Relaxed structures from a DFT study of the aqueous equilibrium [MnF3(H2O)3]⁻ ⇌ [MnF3(OH)(H2O)2]²⁻ + H⁺

They can include metastable forms and fragments. Learned potentials proposed many of the starting structures.

A dissolved species (3 F, 4 H, 1 Mn and 2 O atoms, charge -1, sextet), relaxed in B3LYP-D4 in a continuum of water:
10
pbc="F F F"
Mn -0.005 -0.018 -0.04
F -0.365 -0.303 -1.99
F 0.491 -1.548 1.157
F -0.122 1.803 0.792
O -2.294 -0.296 0.359
O 2.257 0.271 -0.574
H 2.813 0.524 0.181
H -2.54 -0.251 1.297
H -2.646 -1.147 0.053
H 2.411 0.965 -1.235

A dissolved species (3 F, 2 H, 1 Mn and 1 O atoms, charge -1, sextet), relaxed in B3LYP-D4 in a continuum of water:
7
pbc="F F F"
Mn -0.547 0.698 -0.101
F 0.74 2.192 -0.262
F -1.751 0.75 1.468
F -1.431 0.176 -1.793
O 0.818 -0.974 0.414
H 1.688 -0.965 -0.018
H 0.482 -1.877 0.292

A dissolved species (3 F and 1 Mn atoms, charge -1, sextet), relaxed in B3LYP-D4 in a continuum of water:
4
pbc="F F F"
Mn -0.005 0.002 0.005
F 0.093 -1.855 -0.562
F 1.636 0.951 0.432
F -1.724 0.902 0.125

A dissolved species (3 F, 4 H, 1 Mn and 2 O atoms, charge -1, sextet), relaxed in B3LYP-D4 in a continuum of water:
10
pbc="F F F"
Mn -0.202 -0.076 0.07
F -0.207 1.643 -0.962
F -1.972 -0.789 0.681
F 1.405 -1.171 0.56
O 0.09 1.176 2.025
O -0.347 -1.209 -1.974
H 0.215 2.121 1.84
H 0.877 0.916 2.529
H 0.254 -1.969 -2.041
H -0.114 -0.643 -2.728

A dissolved species (3 F, 4 H, 1 Mn and 2 O atoms, charge -1, sextet), relaxed in B3LYP-D4 in a continuum of water:
10
pbc="F F F"
Mn -0.08 -0.076 0.018
F -1.215 -0.647 -1.531
F -0.224 -0.771 1.89
F 1.325 1.306 -0.361
O -1.696 1.524 0.553
O 1.369 -1.852 -0.465
H -1.487 2.051 1.341
H 1.694 -1.849 -1.379
H -1.857 2.178 -0.146
H 2.171 -1.862 0.081

A dissolved species (3 F, 6 H, 1 Mn and 3 O atoms, charge -1, sextet), relaxed in B3LYP-D4 in a continuum of water:
13
pbc="F F F"
Mn 0.436 0.061 -0.575
F 1.084 -1.772 0.052
F 1.534 0.153 -2.306
F -0.503 1.866 -0.758
O -1.406 -0.983 -1.607
O 2.111 1.077 0.727
O -0.838 -0.049 1.491
H -1.045 -0.966 1.732
H 1.858 1.96 1.041
H -1.622 -1.846 -1.22
H -2.228 -0.471 -1.54
H -1.7 0.39 1.427
H 2.318 0.58 1.534

A dissolved species (3 F, 4 H, 1 Mn and 2 O atoms, charge -1, sextet), relaxed in B3LYP-D4 in a continuum of water:
10
pbc="F F F"
Mn 0.087 0.16 -0.275
F -0.683 1.244 -1.76
F -1.205 -0.714 1.017
F 2.036 -0.256 -0.261
O -0.473 -1.946 -1.292
O 0.421 1.997 1.069
H 0.253 -2.589 -1.283
H -0.391 2.422 1.39
H 0.935 1.806 1.871
H -0.98 -2.125 -0.478

A dissolved species (3 F, 4 H, 1 Mn and 2 O atoms, charge -1, sextet), relaxed in B3LYP-D4 in a continuum of water:
10
pbc="F F F"
Mn -0.077 0.081 -0.04
F -0.047 1.518 1.356
F -1.197 0.094 -1.7
F 1.11 -1.509 0.261
O 1.585 1.258 -1.189
O -1.866 -0.89 1.112
H 1.931 0.797 -1.97
H 2.369 1.45 -0.649
H -2.13 -1.758 0.768
H -1.679 -1.044 2.052

A dissolved species (3 F, 2 H, 1 Mn and 1 O atoms, charge -1, sextet), relaxed in B3LYP-D4 in a continuum of water:
7
pbc="F F F"
Mn 0.223 0.149 0.856
F 1.643 -1.163 1.276
F 0.867 2.01 0.661
F -1.485 -0.048 1.832
O -0.367 -0.483 -1.189
H -1.18 -0.091 -1.547
H 0.299 -0.373 -1.888

A dissolved species (3 F, 4 H, 1 Mn and 2 O atoms, charge -1, sextet), relaxed in B3LYP-D4 in a continuum of water:
10
pbc="F F F"
Mn 0.165 0.053 0.193
F 0.395 1.544 1.488
F -1.49 0.046 -0.988
F 1.333 -1.54 0.421
O 1.446 0.885 -1.499
O -1.701 -0.972 1.439
H 2.391 0.971 -1.291
H 1.182 1.759 -1.829
H -2.101 -0.81 0.558
H -1.62 -1.936 1.507

A dissolved species (3 F, 4 H, 1 Mn and 2 O atoms, charge -1, sextet), relaxed in B3LYP-D4 in a continuum of water:
10
pbc="F F F"
Mn -0.021 -0.049 0.039
F -1.191 -1.481 0.81
F 1.77 0.376 0.834
F -0.579 1.03 -1.556
O -1.111 1.516 1.394
O 0.98 -1.686 -1.303
H -0.844 2.432 1.217
H 1.612 -1.338 -1.952
H 0.342 -2.194 -1.829
H -0.958 1.394 2.345

A dissolved species (3 F, 2 H, 1 Mn and 1 O atoms, charge -1, sextet), relaxed in B3LYP-D4 in a continuum of water:
7
pbc="F F F"
Mn -0.546 0.645 -0.265
F 0.794 1.917 -0.974
F -1.754 -0.069 -1.662
F -1.427 1.166 1.428
O 0.609 -1.134 0.385
H 1.336 -1.421 -0.191
H 0.989 -1.103 1.279

A dissolved species (3 F, 6 H, 1 Mn and 3 O atoms, charge -1, sextet), relaxed in B3LYP-D4 in a continuum of water:
13
pbc="F F F"
Mn 0.71 -0.026 -0.514
F 0.285 0.042 -2.512
F 2.009 1.523 -0.191
F 1.841 -1.713 -0.281
O 0.594 0.517 1.815
O -0.805 -1.805 -0.012
O -1.236 1.341 -0.751
H -1.155 1.092 -1.693
H 1.207 1.23 1.543
H 0.021 -2.321 0.082
H -2.06 0.926 -0.449
H -1.189 -1.776 0.878
H -0.221 0.97 2.083

A dissolved species with 12 outer waters (3 F, 28 H, 1 Mn and 14 O atoms, charge -1, sextet), relaxed in B3LYP-D4 in a continuum of water:
46
pbc="F F F"
Mn 1.371 0.025 0.365
F 1.123 1.793 -0.64
F -0.495 -0.616 1.011
F 2.762 -1.31 1.119
O 1.765 1.191 2.224
O 1.539 -1.066 -1.532
H 1.111 1.876 2.517
H 1.861 0.552 2.964
H 1.283 -2.019 -1.493
H 1.244 -0.746 -2.42
O -0.414 1.822 -2.787
H -0.857 2.699 -2.748
H 0.183 1.806 -1.997
O -2.536 0.125 -2.154
H -1.754 0.667 -2.409
H -2.174 -0.734 -1.838
O 2.216 -1.117 3.736
H 2.562 -1.282 2.827
H 1.336 -1.548 3.707
O 0.721 -0.283 -4.032
H 0.29 0.567 -3.781
H 1.473 -0.033 -4.589
O 0.688 -3.652 -1.227
H 1.013 -3.79 -0.295
H 1.03 -4.392 -1.752
O -0.898 3.243 0.321
H -1.567 2.512 0.382
H -0.097 2.773 -0.021
O -1.596 4.275 -2.154
H -2.562 4.274 -2.236
H -1.419 4.007 -1.218
O -1.675 -2.18 -0.843
H -0.955 -2.78 -1.125
H -1.258 -1.642 -0.132
O -2.54 1.068 0.485
H -1.827 0.457 0.781
H -2.676 0.804 -0.455
O -0.228 -2.352 2.979
H -0.441 -1.685 2.279
H -1.071 -2.588 3.392
O 1.604 -3.691 1.299
H 0.879 -3.437 1.909
H 2.116 -2.847 1.21
O -0.001 3.154 2.903
H -0.403 3.266 2.004
H -0.723 2.83 3.463

A dissolved species with 12 outer waters (3 F, 28 H, 1 Mn and 14 O atoms, charge -1, sextet), relaxed in B3LYP-D4 in a continuum of water:
46
pbc="F F F"
Mn 0.5 0.199 0.068
F 1.407 1.774 -0.904
F -1.525 0.113 0.211
F 1.495 -1.314 1.035
O 0.674 1.46 1.971
O 0.553 -0.993 -1.803
H 1.443 2.066 1.846
H 0.915 0.824 2.696
H 1.487 -1.125 -2.115
H 0.067 -0.547 -2.556
O 2.698 3.039 0.998
H 2.284 2.678 0.173
H 2.497 3.987 0.993
O 1.201 -0.643 3.595
H 0.287 -0.918 3.846
H 1.357 -1.061 2.715
O -3.367 -0.558 -3.377
H -4.013 0.15 -3.236
H -3.273 -1.004 -2.492
O -2.745 0.396 2.546
H -2.417 1.282 2.821
H -2.322 0.263 1.661
O 3.134 -1.418 -2.497
H 3.577 -0.604 -2.78
H 3.484 -1.599 -1.586
O -0.758 0.258 -3.762
H -0.64 1.191 -3.464
H -1.716 0.048 -3.642
O -0.187 2.76 -2.739
H 0.33 3.305 -3.35
H 0.46 2.445 -2.055
O -1.465 2.838 3.046
H -0.653 2.417 2.675
H -1.248 3.028 3.971
O -1.416 -1.341 4.162
H -1.688 -1.154 5.072
H -1.935 -0.706 3.6
O -2.947 -1.769 -0.984
H -2.442 -1.062 -0.511
H -2.262 -2.448 -1.179
O 3.852 -1.895 0.084
H 2.963 -1.716 0.494
H 4.031 -2.831 0.258
O -0.731 -3.401 -1.5
H -0.743 -3.841 -2.363
H -0.202 -2.577 -1.641

A dissolved species with 12 outer waters (3 F, 30 H, 1 Mn and 15 O atoms, charge -1, sextet), relaxed in B3LYP-D4 in a continuum of water:
49
pbc="F F F"
Mn 0.028 -0.597 -0.977
F 0.266 -1.701 -2.767
F 1.978 0.161 -0.901
F 0.439 -2.248 0.247
O -0.656 0.557 0.837
O -2.215 -1.241 -1.025
O -0.521 1.262 -2.189
H -0.146 1.098 -3.086
H -0.654 1.545 0.851
H -2.257 -2.104 -1.5
H -1.499 1.291 -2.308
H -2.532 -1.375 -0.102
H -1.53 0.248 1.155
O 3.19 0.942 2.827
H 2.943 1.49 2.034
H 3.532 1.576 3.476
O -0.204 2.825 3.916
H 0.038 1.869 3.824
H -1.07 2.827 4.349
O 2.387 2.276 0.599
H 2.214 1.492 0.016
H 1.503 2.662 0.773
O 0.57 0.239 3.322
H 0.215 0.335 2.408
H 1.538 0.409 3.222
O -1.709 -3.394 -2.634
H -2.204 -3.399 -3.467
H -0.917 -2.814 -2.801
O 0.773 0.276 -4.451
H 1.66 0.546 -4.121
H 0.587 -0.551 -3.939
O -3.258 0.925 -2.32
H -3.034 0.101 -1.82
H -3.769 1.467 -1.7
O 3.159 0.878 -3.12
H 2.74 0.626 -2.254
H 3.35 1.824 -3.041
O -0.221 3.194 1.212
H -0.691 3.976 0.888
H -0.288 3.208 2.201
O -2.703 -1.125 1.654
H -2.008 -1.637 2.146
H -3.503 -1.141 2.198
O 1.946 -4.155 -0.73
H 1.367 -3.447 -0.345
H 1.865 -4.9 -0.118
O -0.509 -2.351 2.684
H -0.116 -2.365 1.77
H -0.076 -1.581 3.105

A dissolved species with 12 outer waters (3 F, 30 H, 1 Mn and 15 O atoms, charge -1, sextet), relaxed in B3LYP-D4 in a continuum of water:
49
pbc="F F F"
Mn 0.167 -0.087 -0.819
F 0.245 -1.121 -2.665
F 1.859 1.129 -1.099
F 1.265 -1.529 0.148
O -0.355 1.183 1.01
O -1.793 -1.174 -0.234
O -1.09 1.507 -1.99
H -0.785 1.447 -2.925
H -0.585 2.104 0.734
H -1.749 -2.162 -0.307
H -2.023 1.179 -1.996
H -2.005 -0.989 0.711
H -1.111 0.826 1.53
O -0.787 3.604 -0.189
H 0.191 3.754 -0.213
H -0.953 3.021 -0.962
O 0.026 0.793 -4.416
H -0.603 0.553 -5.113
H 0.136 -0.027 -3.865
O 0.088 -1.415 3.602
H 0.76 -0.754 3.328
H 0.201 -2.172 2.976
O 3.688 0.463 0.68
H 3.035 0.701 -0.03
H 4.278 1.229 0.743
O -3.54 0.307 -1.71
H -3.021 -0.358 -1.193
H -3.844 -0.165 -2.5
O 1.966 3.628 -0.217
H 1.963 2.694 -0.548
H 2.195 3.562 0.737
O -2.09 -0.398 2.382
H -2.854 -0.253 2.958
H -1.363 -0.782 2.946
O 0.422 -3.379 1.688
H 0.789 -2.678 1.072
H -0.357 -3.706 1.201
O 1.767 0.752 2.685
H 1.006 0.949 2.086
H 2.497 0.532 2.059
O 0.201 -3.707 -2.473
H -0.106 -4.065 -3.319
H 0.228 -2.717 -2.596
O -1.52 -3.873 -0.397
H -2.305 -4.394 -0.62
H -0.925 -3.917 -1.193
O 2.559 3.424 2.535
H 2.268 2.499 2.718
H 1.964 3.981 3.058

A dissolved species (3 F, 1 H, 1 Mn and 1 O atoms, charge -2, sextet), relaxed in B3LYP-D4 in a continuum of water:
6
pbc="F F F"
Mn 0.208 -0.047 0.329
F 0.098 1.749 1.254
F 2.109 -0.699 0.516
F -0.972 -1.29 1.401
O -0.261 0.032 -1.651
H -1.182 0.254 -1.849

A dissolved species (3 F, 1 H, 1 Mn and 1 O atoms, charge -2, sextet), relaxed in B3LYP-D4 in a continuum of water:
6
pbc="F F F"
Mn -0.351 0.177 0.015
F -2.063 -0.606 0.745
F 0.105 1.8 1.13
F -0.755 0.866 -1.843
O 1.083 -1.269 0.075
H 1.981 -0.968 -0.122

A dissolved species (3 F, 1 H, 1 Mn and 1 O atoms, charge -2, sextet), relaxed in B3LYP-D4 in a continuum of water:
6
pbc="F F F"
Mn 0.17 -0.325 0.142
F -0.735 -1.762 1.235
F 1.158 -1.271 -1.347
F 1.586 0.551 1.287
O -1.256 0.971 -0.521
H -0.922 1.836 -0.796

A dissolved species with 12 outer waters (3 F, 25 H, 1 Mn and 13 O atoms, charge -2, sextet), relaxed in B3LYP-D4 in a continuum of water:
42
pbc="F F F"
Mn -0.024 0.853 0.787
F -1.696 -0.085 1.463
F 0.361 2.421 2.033
F -0.621 1.768 -0.948
O 1.531 -0.378 0.479
H 2.404 0.057 0.531
O 1.223 -1.852 -1.708
H 0.662 -2.571 -1.35
H 1.376 -1.26 -0.909
O 2.486 3.448 0.766
H 2.11 3.501 -0.144
H 1.726 3.132 1.311
O -1.018 -0.363 -2.509
H -0.19 -0.871 -2.342
H -0.884 0.478 -2.009
O 1.251 3.441 -1.729
H 0.531 2.8 -1.491
H 1.786 2.981 -2.394
O 3.987 1.159 0.579
H 4.468 1.049 1.412
H 3.493 2.013 0.681
O -1.698 4.056 1.828
H -0.889 3.489 1.903
H -1.631 4.47 0.955
O 3.324 -3.45 -0.348
H 2.828 -2.961 -1.032
H 2.756 -3.318 0.445
O -2.419 -1.672 -0.519
H -2.002 -1.203 -1.286
H -2.206 -1.094 0.258
O -0.523 -3.612 -0.307
H -1.294 -2.99 -0.361
H -0.869 -4.489 -0.528
O -3.52 1.891 1.739
H -2.893 1.139 1.645
H -2.938 2.681 1.758
O 1.391 -2.78 1.618
H 1.46 -1.845 1.264
H 0.675 -3.171 1.075
O -5.125 -2.012 -0.843
H -5.241 -2.953 -1.039
H -4.149 -1.898 -0.732

A dissolved species with 12 outer waters (3 F, 25 H, 1 Mn and 13 O atoms, charge -2, sextet), relaxed in B3LYP-D4 in a continuum of water:
42
pbc="F F F"
Mn -0.563 0.009 0.161
F -2.357 -0.626 0.901
F -0.266 1.877 0.991
F -0.919 0.244 -1.805
O 0.92 -1.28 0.574
H 1.792 -0.889 0.768
O 2.317 2.416 0.405
H 2.197 2.676 -0.538
H 1.398 2.24 0.71
O -2.829 2.046 -1.983
H -3.313 1.881 -1.14
H -2.142 1.33 -1.997
O 0.225 -3.558 1.733
H 0.526 -2.683 1.343
H -0.753 -3.469 1.785
O 0.971 -5.192 -0.305
H 0.182 -5.628 -0.659
H 0.643 -4.653 0.466
O 3.524 0.019 0.718
H 4.126 0.083 1.474
H 3.139 0.929 0.599
O 1.47 -2.71 -1.611
H 1.352 -3.629 -1.291
H 1.224 -2.154 -0.813
O -3.979 1.462 0.51
H -3.467 0.63 0.653
H -3.524 2.102 1.102
O 4.05 -1.638 -1.5
H 3.178 -2.087 -1.592
H 3.922 -1.032 -0.739
O 1.587 3.14 -2.197
H 0.685 3.392 -1.869
H 1.974 3.965 -2.528
O -0.814 3.685 -0.997
H -1.574 3.219 -1.423
H -0.606 3.107 -0.231
O -2.545 -3.082 1.803
H -2.518 -2.157 1.444
H -3.013 -3.599 1.13
O -2.358 3.024 2.192
H -1.542 2.63 1.798
H -2.317 3.963 1.958

A dissolved species with 12 outer waters (3 F, 29 H, 1 Mn and 15 O atoms, charge -2, sextet), relaxed in B3LYP-D4 in a continuum of water:
48
pbc="F F F"
Mn -0.211 0.155 0.396
F -1.304 -0.128 -1.398
F 0.874 1.752 -0.538
F 1.259 -1.292 -0.097
O 0.588 0.518 2.355
O -1.399 -1.646 1.383
O -2.069 1.353 1.108
H 1.269 -0.152 2.535
H -2.12 -1.88 0.749
H -1.831 -1.29 2.178
H -2.043 2.34 1.057
H -2.122 1.134 2.064
O -1.948 4.087 0.903
H -0.956 4.173 0.876
H -2.218 4.525 1.724
O 3.362 1.639 0.468
H 3.229 1.881 1.396
H 2.453 1.659 0.086
O 2.623 -1.733 2.089
H 2.12 -1.617 1.239
H 2.262 -2.54 2.482
O 0.743 4.074 0.737
H 1.036 3.741 1.621
H 0.792 3.261 0.177
O -1.645 0.225 3.613
H -0.7 0.328 3.241
H -1.647 0.641 4.486
O -1.526 -3.829 -2.263
H -1.658 -4.756 -2.511
H -0.574 -3.75 -1.982
O 1.546 -2.058 -4.074
H 1.58 -2.617 -4.864
H 0.603 -1.755 -4.014
O -1.074 -1.381 -3.691
H -1.116 -0.847 -2.854
H -1.361 -2.27 -3.401
O -3.043 -2.009 -0.774
H -2.631 -2.766 -1.245
H -2.488 -1.242 -1.068
O 1.54 2.818 3.044
H 1.105 3.066 3.873
H 1.16 1.9 2.798
O 1.106 1.559 -3.164
H 1.863 2.115 -3.396
H 1.028 1.639 -2.18
O 1.071 -3.39 -1.636
H 1.125 -2.608 -1.023
H 1.347 -3.022 -2.505

A dissolved species with 12 outer waters (3 F, 29 H, 1 Mn and 15 O atoms, charge -2, sextet), relaxed in B3LYP-D4 in a continuum of water:
48
pbc="F F F"
Mn -0.361 -0.621 -0.282
F -1.796 -0.731 -1.832
F 0.862 0.662 -1.48
F 0.659 -2.352 -0.953
O 0.715 -0.411 1.532
O -1.987 -1.732 1.052
O -1.534 1.322 0.561
H 1.333 0.333 1.453
H -2.861 -1.473 0.681
H -1.906 -1.306 1.937
H -1.727 1.08 1.48
H -2.411 1.567 0.172
O -0.086 2.984 -2.26
H 0.315 2.104 -2.042
H -0.091 3.425 -1.388
O -2.44 1.608 -2.881
H -2.162 0.713 -2.554
H -1.659 2.181 -2.699
O -1.103 -0.528 3.369
H -0.338 -0.366 2.718
H -1.383 0.345 3.68
O -3.908 1.912 -0.652
H -4.302 2.789 -0.532
H -3.471 1.919 -1.548
O -0.677 -4.155 0.469
H -1.287 -3.477 0.823
H -0.1 -3.601 -0.111
O 4.389 -0.336 -0.242
H 5.329 -0.482 -0.06
H 3.939 -1.213 -0.084
O 1.997 -2.389 2.623
H 1.499 -1.594 2.225
H 2.578 -2.013 3.3
O 2.536 1.724 0.31
H 3.303 1.117 0.262
H 1.926 1.362 -0.375
O 3.1 -0.062 -2.77
H 2.238 0.183 -2.362
H 3.693 -0.145 -1.996
O 0.177 3.517 0.595
H -0.436 2.747 0.637
H 1.062 3.114 0.645
O 3.056 -2.658 0.087
H 2.805 -2.654 1.041
H 2.181 -2.54 -0.371
O -4.087 -0.951 -0.577
H -4.299 -0.007 -0.448
H -3.28 -0.913 -1.154
